Relaxed surfaces of TaSc2C3 (Immm)

Miller indices refer to the conventional cell with roughly a = 3.2 Å, b = 4.6 Å, c = 9.7 Å. A slab's termination, or an adsorbate's site, needn't be the most stable one. Unless it was free, the lattice is the bulk crystal's, which may come from another functional.

A (110) slab (15 C, 10 Sc and 5 Ta atoms), relaxed in r2SCAN with the first 12 atoms held:
30
Lattice="5.5737 0 0 -2.7869 4.8883 0 0 0 26.7421" pbc="T T F"
C 5.556 0 11.397
C 2.769 1.514 11.397
C -0.018 3.374 11.397
Ta 1.835 0 12.713
Sc 4.621 1.635 12.713
Sc 1.835 3.253 12.713
C 3.687 0 14.029
C 0.9 1.514 14.029
C -1.887 3.374 14.029
Ta 5.539 0 15.345
Sc 2.752 1.635 15.345
Sc -0.035 3.253 15.345
Sc 2.763 1.646 7.533
Sc -0.024 3.242 7.533
Ta 0 0 7.756
C 1.813 0 8.623
C 4.645 1.543 8.648
C 1.858 3.345 8.648
Sc 0.918 1.657 10.152
Sc 3.705 3.231 10.152
Ta 3.729 0 10.257
C 4.629 1.549 16.665
C 1.842 3.34 16.665
C 1.814 0 16.983
Ta 3.746 0 17.701
Sc 0.866 1.761 18.121
Sc 3.653 3.127 18.121
C 4.512 1.3 19.405
C 1.726 3.588 19.405
C 4.612 0 19.701

A (010) slab (15 C, 10 Sc and 5 Ta atoms), relaxed in r2SCAN:
30
Lattice="3.2281 0 0 0 9.7765 0 0 0 23.9875" pbc="T T F"
C 1.614 1.489 7.417
Sc 0 3.25 7.413
Sc 0 6.526 7.413
C 1.614 8.288 7.417
C 1.614 4.888 7.515
Ta 0 0 7.63
C 0 0 9.697
Sc 1.614 1.665 9.735
C 0 3.369 9.698
Ta 1.614 4.888 9.681
C 0 6.408 9.698
Sc 1.614 8.112 9.735
Ta 0 0 11.994
C 1.614 1.513 11.994
Sc 0 3.262 11.994
C 1.614 4.888 11.994
Sc 0 6.515 11.994
C 1.614 8.264 11.994
C 0 0 14.291
Sc 1.614 1.665 14.252
C 0 3.369 14.29
Ta 1.614 4.888 14.307
C 0 6.408 14.29
Sc 1.614 8.112 14.252
Ta 0 0 16.358
C 1.614 4.888 16.473
C 1.614 1.489 16.571
Sc 0 3.25 16.574
Sc 0 6.526 16.574
C 1.614 8.288 16.571

A (103) slab (15 C, 10 Sc and 5 Ta atoms), relaxed in r2SCAN:
30
Lattice="4.5438 0 0 -2.2719 6.8805 0 0 0 24.2362" pbc="T T F"
C 2.272 0.012 7.479
C 0 2.149 7.485
Sc 2.272 2.283 7.499
Sc 0 4.615 7.525
C 2.272 4.71 7.598
Ta 0 0.01 7.686
C 2.272 6.844 9.722
Sc 0 2.328 9.823
C 0 4.607 9.814
Ta 2.272 4.58 9.833
Sc 2.272 0.022 9.859
C 2.272 2.409 9.897
C 2.272 4.551 12.028
Sc 0 0.042 12.118
C 0 2.337 12.118
Ta 2.272 2.337 12.118
Sc 0 4.632 12.118
C 2.272 0.123 12.208
C 2.272 2.265 14.339
C 0 0.067 14.422
Ta 2.272 0.094 14.403
Sc 0 2.346 14.413
Sc 2.272 4.652 14.378
C 0 4.71 14.514
Ta 0 4.664 16.55
C 0 6.844 16.638
Sc 0 0.059 16.711
Sc 2.272 2.391 16.737
C 0 2.524 16.752
C 2.272 4.662 16.757

A (114) slab (36 C, 24 Sc and 12 Ta atoms), relaxed in r2SCAN:
72
Lattice="5.5737 0 0 1.9046 14.3661 0 0 0 25.6452" pbc="T T F"
C 3.061 4.957 7.301
Sc 1.839 6.89 7.673
Sc 2.987 13.711 7.824
C 2.908 8.589 8.133
C 1.93 1.281 8.172
C 3.773 5.463 8.223
Ta 2.842 3.041 8.494
C 4.587 12.472 8.487
Ta 3.892 10.436 8.596
Sc 3.681 0.244 9.037
Sc 4.641 7.574 9.068
C 4.569 2.401 9.227
C 5.563 9.611 9.286
Sc 5.56 4.444 9.592
Sc 6.483 11.666 9.622
C 0.968 6.602 9.663
C 1.903 13.772 9.78
Ta 0.909 1.363 10.164
C 1.853 3.419 10.232
Ta 1.88 8.626 10.167
C 2.809 10.599 10.321
Sc 2.746 5.579 10.733
Sc 3.722 12.736 10.759
C 3.717 7.616 11.028
C 2.767 0.429 11.069
Sc 3.705 2.501 11.358
Sc 4.662 9.69 11.406
C 4.633 4.664 11.649
C 5.586 11.854 11.74
Ta 5.55 6.651 11.965
Ta 6.506 13.851 11.991
C 5.57 1.455 12.117
C 6.524 8.641 12.104
Sc 0.924 3.62 12.518
Sc 1.884 10.817 12.543
C 1.847 5.687 12.778
C 2.809 12.875 12.868
Sc 1.828 0.575 13.127
Sc 2.772 7.744 13.102
C 2.756 2.74 13.528
C 3.706 9.921 13.541
Ta 3.725 4.71 13.654
Ta 4.68 11.91 13.68
C 4.644 6.707 13.905
C 5.597 13.897 13.996
Sc 5.568 8.871 14.239
Sc 4.621 1.694 14.287
C 5.558 3.767 14.576
C 6.513 10.945 14.617
Sc 0.934 5.825 14.886
Sc 1.911 12.983 14.913
C 1.847 7.962 15.324
C 0.899 0.776 15.413
Ta 1.842 2.832 15.481
Ta 2.777 9.936 15.478
C 2.753 4.789 15.865
Sc 3.747 6.895 16.023
C 3.688 11.959 15.982
Sc 4.67 14.117 16.053
C 3.756 1.795 16.419
C 4.667 8.95 16.359
Sc 4.645 3.951 16.608
Sc 5.589 10.987 16.577
Ta 6.338 8.125 17.049
Ta 5.484 1.154 17.151
C 5.643 6.089 17.158
C 6.458 13.098 17.422
C 0.822 2.914 17.474
C 1.749 9.973 17.512
Sc 1.669 4.85 17.822
Sc 2.817 11.671 17.972
C 7.169 13.604 18.345
